Relaxed crystal structures

Ba2CaTeO6 (Fm-3m), relaxed in HSE06:
{"group": "Fm-3m", "cell": {"a": 8.402}, "sites": [["Ba", "8c", 0.25, 0.25, 0.25], ["Ca", "4a", 0, 0, 0], ["Te", "4b", 0.5, 0.5, 0.5], ["O", "24e", 0.2714, 0, 0]]}

NaBa3TaO6 (R-3c), relaxed in HSE06:
{"group": "R-3c", "cell": {"a": 10.273, "c": 11.954}, "sites": [["Na", "6a", 0, 0, 0.25], ["Ba", "18e", 0.3508, 0, 0.25], ["Ta", "6b", 0, 0, 0], ["O", "36f", 0.0212, 0.1689, 0.4026]]}

Ba3W2O9 (R-3c), relaxed in HSE06:
{"group": "R-3c", "cell": {"a": 10.158, "c": 14.095}, "sites": [["Ba", "18e", 0.3274, 0, 0.25], ["W", "12c", 0, 0, 0.1459], ["O", "18e", 0.8558, 0, 0.25], ["O", "36f", -0.0016, 0.1596, 0.0913]]}

Ba3(AsO4)2 (R-3m), relaxed in HSE06:
{"group": "R-3m", "cell": {"a": 5.806, "c": 21.223}, "sites": [["Ba", "3a", 0, 0, 0], ["Ba", "6c", 0, 0, 0.2064], ["As", "6c", 0, 0, 0.4068], ["O", "6c", 0, 0, 0.3277], ["O", "18h", 0.1585, 0.8415, 0.5664]]}

Ba2ZnGe2O7 (P-421m), relaxed in HSE06:
{"group": "P-42_1m", "cell": {"a": 8.379, "c": 5.578}, "sites": [["Ba", "4e", 0.1659, 0.6659, 0.4915], ["Zn", "2a", 0, 0, 0], ["Ge", "4e", 0.3591, 0.8591, 0.0397], ["O", "2c", 0, 0.5, 0.8408], ["O", "4e", 0.3615, 0.8615, 0.7312], ["O", "8f", 0.0805, 0.1836, 0.8139]]}

BaGeO3 (P212121), relaxed in HSE06:
{"group": "P2_12_12_1", "cell": {"a": 4.617, "b": 5.758, "c": 12.948}, "sites": [["Ba", "4a", 0.2227, 0.182, 0.3606], ["Ge", "4a", 0.1789, 0.8096, 0.576], ["O", "4a", 0.2035, 0.2825, 0.9501], ["O", "4a", 0.2367, 0.1039, 0.5877], ["O", "4a", 0.251, 0.6224, 0.676]]}
